Relaxed structures: amorphous Si15S51Se34

A learned potential made each cell by melting and quenching, and DFT then relaxed it at 0 K.

A cell of the glass, with its volume free (51 S, 34 Se and 15 Si atoms), relaxed in r2SCAN+rVV10:
100
Lattice="14.2887 0 0 0 14.2887 0 0 0 14.2887" pbc="T T T"
Si 2.878 7.514 0.009
S 10.046 10.242 0.1
S 0.989 12.602 0.354
S 10.645 4.226 0.66
S 12.787 7.183 0.696
S 3.245 9.457 0.798
Se 0.859 1.796 0.93
Se 6.795 9.812 0.879
S 1.955 6.15 1.362
S 1.76 14.187 1.499
Si 11.581 13.066 1.578
S 0.512 11.271 1.759
Se 12.551 11.085 2.139
S 7.158 4.579 2.181
Se 9.462 12.633 2.394
S 12.36 0.532 2.532
S 8.465 6.009 2.702
Se 4.227 1.236 2.854
Se 13.784 4.6 3.153
Se 7.116 2.897 3.669
S 4.594 9.909 3.793
S 9.568 0.021 3.918
Se 7.557 7.666 3.934
S 4.958 2.888 4.103
Se 12.262 6.162 4.198
S 3.91 6.34 4.219
S 1.404 8.634 4.192
S 4.023 13.905 4.384
S 11.526 14.273 4.372
S 7.032 12.083 4.589
Si 3.463 8.373 4.745
Se 0.851 4.109 4.953
Se 10.128 3.771 5.077
S 0.749 0.587 5.251
S 11.909 10.379 5.281
Se 6.091 10.329 5.455
Se 5.909 13.807 5.454
Se 13.786 11.531 5.564
Se 9.105 7.948 5.671
Se 13.842 2.364 5.836
Se 5.364 5.84 5.835
S 11.715 5.134 5.997
Si 0.82 9.696 5.959
S 9.457 2.469 6.684
S 14.073 8.147 7.037
Se 3.819 8.525 6.987
Se 2.63 10.609 7.009
S 11.162 10.107 7.187
Se 1.301 14.004 7.163
Se 7.462 3.253 7.281
S 4.236 4.553 7.281
Se 3.267 0.926 7.849
Se 8.14 7.614 7.789
S 8.421 13.16 7.847
Si 12.839 9.323 8.272
Se 8.268 11.032 8.401
S 4.425 13.504 8.54
S 11.404 0.397 8.7
S 9.159 5.879 8.747
S 0.001 3.973 8.99
S 2.134 6.696 9.032
S 7.821 4.414 9.144
Se 4.079 5.626 9.193
S 6.191 10.786 9.224
S 13.856 10.875 9.339
Se 9.286 0.178 9.394
S 11.958 8.308 9.918
S 0.766 2.395 10.006
Se 3.102 12.53 10.048
Se 12.804 14.018 10.243
Se 0.648 5.683 10.269
Si 12.497 10.173 10.823
Se 6.043 1.916 11.11
S 10.726 11.344 11.094
Si 6.56 10.498 11.29
Se 13.464 1.664 11.376
S 7.836 8.855 11.813
Se 2.788 14.086 11.753
S 9.738 2.409 12.055
S 4.603 10.218 12.104
S 10.884 5.884 12.162
S 7.599 12.044 12.361
Si 7.672 2.585 12.548
S 1.333 7.579 12.815
Se 13.336 10.219 12.921
Si 9.709 4.334 13.012
S 7.63 4.697 12.958
Si 11.376 11.372 13.111
Si 5.31 1.318 13.216
S 4.392 13.708 13.283
Se 2.165 2.546 13.371
Si 8.172 10.265 13.396
S 13.859 4.54 13.48
S 4.827 7.034 13.607
S 11.593 13.403 13.757
Si 12.008 5.494 13.94
Si 5.012 9.159 13.922
S 4.188 2.896 14.175
S 7.163 1.411 14.268
Si 0.351 6.361 14.259

A cell of the glass, with its volume free (51 S, 34 Se and 15 Si atoms), relaxed in r2SCAN+rVV10:
100
Lattice="14.2449 0 0 0 14.2449 0 0 0 14.2449" pbc="T T T"
S 12.58 1.817 0.016
Se 7.454 2.334 0.241
S 9.422 10.345 0.294
Se 12.722 8.201 0.74
S 6.628 12.653 0.662
S 4.122 0.987 1.226
S 13.475 10.236 1.24
S 2.724 11.061 1.419
Si 1.248 9.516 1.501
Se 3.243 2.982 1.704
Se 4.959 4.525 1.965
Se 0.737 5.361 2.038
S 9.839 13.567 2.22
Se 9.551 5.754 2.351
Se 8.573 7.841 2.405
Si 7.853 12.79 2.385
Se 5.235 8.692 2.455
Se 2.484 6.652 2.929
Se 0.571 0.998 3.184
S 6.574 7.179 3.259
S 8.193 10.903 3.335
S 1.422 8.557 3.418
Se 12.954 12.621 3.488
S 7.015 0.083 3.595
Se 13.763 4.721 3.906
Si 9.109 0.333 3.959
Se 9.844 2.495 3.96
S 12.963 0.431 4.291
Se 12.426 6.658 4.298
S 10.444 5.781 4.397
Se 4.73 9.979 4.4
Se 0.692 11.84 4.439
Se 2.028 13.896 4.351
Si 6.86 10.534 4.945
S 4.359 2.306 5.124
S 8.116 3.24 5.201
S 9.867 13.8 5.789
S 5.139 0.592 6.036
Se 7.92 8.842 6.064
S 6.695 12.118 6.353
Se 2.098 4.399 6.498
Se 9.807 10.2 6.574
Si 8.779 12.234 6.772
Si 4.172 3.563 6.873
S 12.477 4.487 7.116
S 8.556 3.367 7.168
S 4.43 6.933 7.159
Se 3.032 10.788 7.295
S 5.534 5.184 7.356
S 1.016 7.595 7.609
S 0.366 13.495 7.619
S 3.986 0.521 7.702
Se 8.922 5.531 7.651
Si 2.574 6.159 7.885
S 11.59 1.202 8.224
Si 11.071 5.428 8.412
Si 1.726 9.365 8.548
S 7.994 0.42 8.553
S 4.589 2.305 8.573
Si 12.479 3.071 8.711
S 11.598 7.487 8.66
S 8.997 12.812 8.797
Si 13.478 0.505 8.902
S 14.149 10.316 9.124
S 0.186 2.404 9.234
Si 0.555 12.339 9.406
S 6.724 10.033 9.537
Si 3.63 11.069 9.489
Se 2.583 4.925 9.792
S 10.035 8.058 9.908
S 5.623 11.669 9.958
S 11.303 4.165 10.126
S 3.059 9.13 10.205
Se 8.252 1.43 10.416
S 2.453 12.607 10.381
Se 13.297 13.409 10.734
Se 6.775 8.744 11.473
Se 6.312 0.618 11.622
S 2.377 6.193 11.665
Se 10.873 8.223 11.924
S 11.787 10.262 11.902
S 8.786 12.382 12.116
Se 13.81 2.314 12.394
S 8.264 4.847 12.373
S 13.984 4.487 12.591
S 6.031 2.398 12.846
S 1.8 4.791 12.971
S 6.099 10.109 13.028
Si 10.475 11.467 13.046
Se 14.049 7.902 13.091
Se 10.992 0.647 13.399
S 9.194 3.461 13.506
S 3.438 0.603 13.586
Si 7.752 11.325 13.651
S 2.409 11.609 13.678
Se 7.349 6.27 13.842
S 11.918 12.84 13.788
Se 1.595 13.636 13.788
S 1.766 8.19 14.135
Se 5.078 5.798 14.169

A cell of the glass, with its volume free (51 S, 34 Se and 15 Si atoms), relaxed in r2SCAN+rVV10:
100
Lattice="14.1657 0 0 0 14.1657 0 0 0 14.1657" pbc="T T T"
Se 3.651 13.132 0.29
S 10.209 1.367 0.449
S 0.841 4.998 0.351
Se 3.774 6.993 0.431
S 12.566 12.51 0.421
S 13.645 6.492 0.852
S 3.487 3.382 1.009
Se 4.907 5.065 1.001
Si 8.316 7.127 1.045
S 9.774 5.558 1.121
S 8.779 9.207 1.147
Si 12.719 10.54 1.228
Se 8.571 0.676 1.733
S 11.78 1.412 1.81
Si 11.758 13.461 2.164
S 0.37 10.351 2.382
Se 9.577 12.761 2.377
S 5.728 10.478 2.552
S 0.732 1.884 2.803
Si 7.421 9.205 2.803
Se 6.996 6.979 2.904
S 11.366 10.273 2.892
S 7.08 3.337 3.218
S 14.005 3.69 3.205
Si 13.133 11.059 3.83
S 12.926 13.184 3.948
Se 2.238 1.736 4.426
S 10.158 5.015 4.423
Se 4.922 14.079 4.36
Si 6.395 11.14 4.468
S 6.964 13.2 4.461
Si 8.522 3.639 4.738
Se 5.449 4.062 4.671
S 8.164 9.961 4.669
Se 12.838 7.037 4.916
S 9.73 1.915 5.147
S 13.287 3.279 5.101
Si 11.198 3.435 5.402
Se 0.891 7.245 5.487
S 1.193 9.572 5.694
S 13.549 10.43 5.851
S 4.857 10.616 5.88
Se 0.965 0.869 6.265
S 5.02 1.044 6.297
Se 7.083 4.313 6.391
Se 1.835 12.948 6.792
Se 3.379 4.486 7.085
Si 12.206 6.688 7.114
Se 6.523 7.923 7.143
S 10.117 6.996 7.361
Se 9.259 13.415 7.424
S 11.274 3.555 7.54
S 6.051 10.069 7.456
S 11.426 13.576 7.66
S 5.239 13.81 7.728
S 12.83 4.852 8.022
S 3.256 6.494 8.049
S 8.49 1.113 8.355
S 13.006 8.206 8.371
S 10.09 10.301 8.59
Se 3.224 13.376 8.616
S 4.116 3.269 8.802
Se 5.25 6.928 8.848
Si 10.921 8.363 8.795
Se 11.751 12.836 9.746
Se 2.415 2.321 9.759
Se 8.091 4.595 9.841
Se 7.302 0.626 10.148
Se 2.653 9.769 10.115
Se 0.539 10.837 10.083
Se 6.996 11.757 10.147
S 7.282 9.528 10.54
Si 9.372 9.773 10.551
S 9.78 3.56 10.68
S 1.611 4.217 10.827
S 10.395 7.929 10.81
S 12.469 0.369 10.918
S 0.368 0.126 10.985
S 13.926 3.749 11.411
Se 6.36 4.009 11.538
Se 0.214 7.204 11.518
S 8.765 0.203 11.785
Si 2.142 8.382 11.862
Se 0.655 12.333 11.912
Si 8.19 12.316 12.016
S 9.935 11.076 12.136
S 10.562 4.801 12.161
Se 4.102 7.264 12.215
S 3.892 11.744 12.78
Se 3.651 2.376 13.21
S 7.654 3.286 13.156
S 7.591 6.766 13.232
Se 5.634 10.5 13.345
Si 8.862 5.053 13.43
Se 13.994 3.279 13.627
Si 14.047 8.032 13.591
Se 5.142 0.651 13.718
S 1.595 9.326 13.718
S 12.275 9.221 13.795
S 7.091 12.09 13.848

A cell of the glass, with its volume free (51 S, 34 Se and 15 Si atoms), relaxed in r2SCAN+rVV10:
100
Lattice="14.2098 0 0 0 14.2098 0 0 0 14.2098" pbc="T T T"
S 10.944 4.42 0.114
S 7.184 10.103 0.358
Se 5.521 1.332 0.679
Se 10.345 12.452 0.671
Si 9.314 3.403 1.021
Se 0.68 6.99 1.024
Se 2.601 13.281 0.996
Se 4.956 13.329 1.111
S 12.402 13.021 1.321
S 5.997 6.901 1.432
Se 13.602 2.338 1.51
S 9.603 1.382 1.574
Se 10.616 8.942 1.709
S 1.574 2.381 1.837
Si 6.084 9.017 1.854
Se 13.988 10.161 2.092
S 4.192 9.904 2.175
S 0.845 8.332 2.746
Se 1.946 0.415 2.788
Se 5.469 2.423 2.759
Se 4.428 6.222 2.809
S 8.74 4.23 2.911
Se 11.954 10.132 3.236
S 12.595 4.907 3.258
Si 8.841 2.164 3.419
S 7.04 9.455 3.727
S 6.948 1.389 4.045
Si 5.119 10.284 4.067
Se 11.475 6.516 4.349
S 10.805 13.749 4.398
S 9.059 12.669 4.455
S 5.002 12.345 4.593
S 5.591 5.555 4.697
Se 1.349 11.799 4.784
Se 13.313 3.685 4.923
Se 10.302 1.611 5.103
S 3.443 3.203 5.69
S 3.995 9.459 5.692
Si 3.414 11.519 5.733
S 4.054 5.193 5.931
S 0.294 5.284 5.943
Se 9.644 4.747 6.272
Si 12.688 6.342 6.329
S 8.365 12.803 6.384
S 0.407 0.576 6.69
Se 7.821 7.888 6.704
Si 1.147 12.769 6.8
S 1.03 8.468 7.023
Se 4.475 1.848 7.058
S 13.157 8.292 7.138
Se 7.073 9.955 7.421
S 8.936 11.216 7.516
Se 8.352 3.423 7.648
S 3.125 12.496 7.592
S 11.29 5.518 7.703
S 11.307 0.247 8.018
S 13.85 11.943 8.055
Si 13.357 14.011 8.217
S 6.794 4.928 8.409
Se 2.827 1.678 8.797
Se 7.939 6.716 8.799
S 1.86 8.037 8.821
S 7.726 14.016 9.517
S 0.781 4.11 9.78
Se 11.645 9.86 9.886
Se 2.151 9.974 9.937
Si 11.547 0.338 10.147
S 13.657 0.506 10.238
S 2.647 4.943 10.24
Se 12.722 7.813 10.236
Se 9.445 9.181 10.486
Si 3.937 1.418 10.761
S 5.829 2.358 10.918
S 10.696 12.782 11.038
Si 6.425 0.308 11.114
S 10.281 1.772 11.057
S 9.892 5.462 11.066
S 4.528 13.586 11.128
Si 9.107 14.175 11.144
S 13.801 5.013 11.153
Se 4.515 7.761 11.206
S 6.097 9.281 11.507
Se 5.369 5.643 11.773
Si 10.138 7.467 11.848
Se 0.725 10.082 11.803
S 2.455 1.908 12.204
Si 2.517 4.058 12.186
S 12.181 7.712 12.416
S 7.737 14.08 12.754
S 0.571 4.587 12.976
Si 9.347 5.155 13.094
S 5.745 10.471 13.126
S 4.097 4.815 13.419
S 2.075 9.714 13.531
Se 7.734 3.66 13.6
Se 8.765 7.291 13.649
S 13.23 1.615 13.687
Se 13.563 13.616 13.801
S 2.336 7.742 13.887
Se 10.835 10.359 14.018

A cell of the glass, with its volume free (51 S, 34 Se and 15 Si atoms), relaxed in r2SCAN+rVV10:
100
Lattice="14.4588 0 0 0 14.4588 0 0 0 14.4588" pbc="T T T"
Se 6.532 0.573 0.055
S 14.038 11.974 0.144
Si 13.229 4.399 0.23
Se 5.652 7.297 0.153
S 9.103 9.083 0.217
Se 4.037 4.173 0.386
Se 8.807 12.405 0.372
S 1.212 1.81 0.61
S 6.957 2.557 0.891
Se 7.616 10.419 1.094
S 10.851 9.197 1.289
S 7.8 13.89 1.556
Si 13.885 13.471 1.657
S 1.186 0.245 1.933
Se 11.933 0.171 2.047
S 5.359 3.196 1.956
Si 0.467 5.709 1.999
S 0.215 7.814 2.244
S 13.251 4.444 2.385
S 10.815 7.652 2.638
S 2.709 11.734 2.605
S 3.868 8.491 2.773
S 7.599 5.846 2.86
S 4.967 14.455 3.261
Si 1.981 7.694 3.442
Se 2.191 5.408 3.468
Se 13.92 12.097 3.468
Se 7.436 7.831 3.69
Se 10.024 11.737 3.682
Si 11.867 13.098 3.734
Si 3.275 10.165 3.935
S 3.436 1.255 3.956
Si 3.748 12.899 4.059
Se 9.685 8.214 4.421
Se 7.104 4.38 4.498
S 4.679 11.29 5.114
Se 1.664 9.143 5.186
S 2.6 14.266 5.236
S 10.644 4.212 5.441
Si 10.894 11.586 5.78
S 11.768 13.55 5.842
S 12.339 9.98 5.86
Se 5.418 2.065 6.149
Se 8.633 4.903 6.169
Se 11.366 2.544 6.608
S 1.215 6.006 6.751
S 7.44 1.673 7.013
S 9.74 11.068 7.48
Si 11.277 9.565 7.646
S 2.267 11.907 7.721
S 7.251 14.175 7.67
S 3.895 1.983 7.756
Se 1.279 4.079 7.845
Se 14.29 14.445 7.938
S 0.345 7.379 8.04
Se 10.389 7.48 7.99
S 12.402 3.79 8.245
S 3.658 7.477 8.151
S 3.379 3.763 8.603
S 3.69 13.088 8.67
Se 0.387 12.342 8.796
S 12.569 9.669 9.324
S 5.269 11.972 9.293
Si 1.948 7.693 9.437
Se 5.27 8.31 9.385
S 9.633 1.286 9.607
Se 0.435 1.519 9.627
Si 7.718 0.319 9.661
Si 11.567 7.863 9.889
Se 12.759 2.518 9.957
Se 8.298 4.45 10.176
S 11.611 12.975 10.268
S 6.179 1.623 10.428
S 12.822 6.256 10.53
S 1.637 9.502 10.521
S 5.612 6.673 10.868
S 8.184 13.123 10.929
Si 10.036 14.206 11.011
S 1.904 6.364 11.147
S 7.591 6.351 11.073
S 5.023 11.075 11.13
Se 7.405 2.903 11.737
Se 10.438 8.251 11.821
Se 11.625 11.796 12.133
Si 1.31 8.144 12.163
Se 2.093 14.059 12.291
Si 12.319 7.097 12.42
S 5.107 12.516 12.618
Se 13.685 12.927 12.65
S 10.814 2.562 12.972
S 13.835 8.447 13.094
Se 10.284 0.439 13.19
Se 4.444 8.784 13.302
S 3.235 12.507 13.406
Se 2.758 1.507 13.486
Se 12.991 2.369 13.658
S 5.492 5.281 13.683
Se 11.482 5.722 14.023
S 2.331 8.627 13.974
S 0.726 5.203 14.374

A cell of the glass, with its volume free (51 S, 34 Se and 15 Si atoms), relaxed in r2SCAN+rVV10:
100
Lattice="14.1806 0 0 0 14.1806 0 0 0 14.1806" pbc="T T T"
S 8.233 1.285 0.107
S 6.416 2.318 0.22
Si 13.584 12.106 0.427
Se 0.55 3.747 0.526
Se 4.395 5.347 0.526
Se 1.535 7.527 0.471
S 7.314 11.77 0.616
Se 10.529 3.872 0.824
Si 5.211 11.996 1
Se 11.844 0.872 1.124
S 11.71 12.809 1.116
S 0.858 1.764 1.359
S 1.064 12.406 1.74
S 5.532 6.841 1.829
S 11.061 7.24 1.849
S 4.407 10.29 2.003
Se 6.211 2.879 2.345
S 10 8.992 2.269
Se 1.448 6.336 2.417
S 13.399 1.406 2.572
S 9.53 3.297 2.635
Se 4.86 13.568 2.599
S 7.768 4.403 2.677
S 11.468 10.165 3.016
S 0.558 11.331 3.418
Si 4.969 11.527 3.644
S 4.817 6.525 3.682
Si 11.373 6.974 3.94
Se 2.864 7.58 3.881
Se 8.169 0.633 4.094
Se 7.099 10.931 4.338
Se 10.001 13.461 4.332
S 12.577 5.282 4.424
Se 12.128 8.986 4.819
S 1.419 2.796 4.987
S 3.336 3.567 5.104
S 9.613 6.479 5.054
Se 0.579 12.774 5.115
S 3.671 11.518 5.317
S 6.577 14.126 5.557
Se 11.524 0.349 5.88
Si 11.003 5.105 5.871
S 4.235 9.634 5.977
S 10.097 3.216 6.286
Si 6.257 10.231 6.324
Se 12.764 12.611 6.361
S 3.312 5 6.531
Se 0.672 9.703 6.572
Se 5.861 1.632 6.699
Se 1.244 1.639 6.862
S 7.324 8.506 6.973
Se 1.12 7.464 7.094
S 7.187 4.975 7.598
S 11.765 5.546 7.818
S 6.344 11.763 7.786
Se 10.067 12.634 8.014
S 0.33 3.111 8.238
Si 11.02 3.597 8.191
S 1.87 10.521 8.282
Se 3.754 3.962 8.511
Se 7.315 1.408 8.592
Se 12.631 2.12 8.91
Si 5.587 5.237 9.005
Si 6.536 8.511 8.958
Si 7.732 3.584 9.128
S 4.838 7.214 9.201
S 0.277 7.49 9.169
S 9.534 10.805 9.225
Se 5.465 10.486 9.383
Se 10.026 0.106 9.709
Si 0.795 9.482 9.799
Se 1.783 13.952 9.779
S 9.727 3.571 9.89
S 4.121 13.706 9.977
S 8.219 7.843 10.105
S 13.15 10.421 10.408
S 6.481 4.322 10.716
S 4.638 1.19 10.922
S 1.629 1.615 10.898
Se 11.322 7.022 11.242
Si 9.274 11.634 11.163
S 7.399 12.66 11.366
Se 10.963 13.139 11.539
S 14.061 5.012 11.622
Se 2.03 9.744 11.706
Si 7.995 8.628 12.085
S 9.776 5.807 12.192
Si 0.043 10.765 12.214
S 13.196 6.711 12.388
S 6.062 9.391 12.491
Se 3.065 1.293 12.555
S 9.527 10.058 12.568
Se 13.275 3.353 12.809
S 0.218 12.831 12.774
Si 6.476 11.484 12.866
S 4.502 12.255 13.202
S 9.479 2.517 13.368
S 3.3 6.626 13.414
Se 8.475 6.98 13.592
Se 13.184 9.926 14.074
